Relaxed point defects in CoNi3P2Si6 (R-3m)

Each is one defect in a periodic cell, named by the atoms that it adds and removes. Nearby atoms may have rearranged, and its site needn't be the most stable one. Unless it was free, the lattice is the bulk crystal's, which may come from another functional.

One interstitial H atom (CoHNi3P2Si6), relaxed in r2SCAN with the lattice free:
13
Lattice="4.1622 1.7488 3.6104 -3.5726 2.0468 2.6825 1.1454 -0.8954 10.0707" pbc="T T T"
Ni 0.41 1.654 3.337
H -1.108 1.964 3.577
P 4.264 1.578 5.555
Si 0.707 1.71 5.694
Ni 2.522 0.643 6.621
Si -1.262 2.643 6.932
Si 2.654 2.435 8.084
Si -0.867 0.316 8.961
Co 0.956 -0.741 9.756
P -2.641 1.355 10.229
Ni 3.268 2.11 10.287
Si 1.314 1.129 11.021
Si -0.704 2.246 11.648
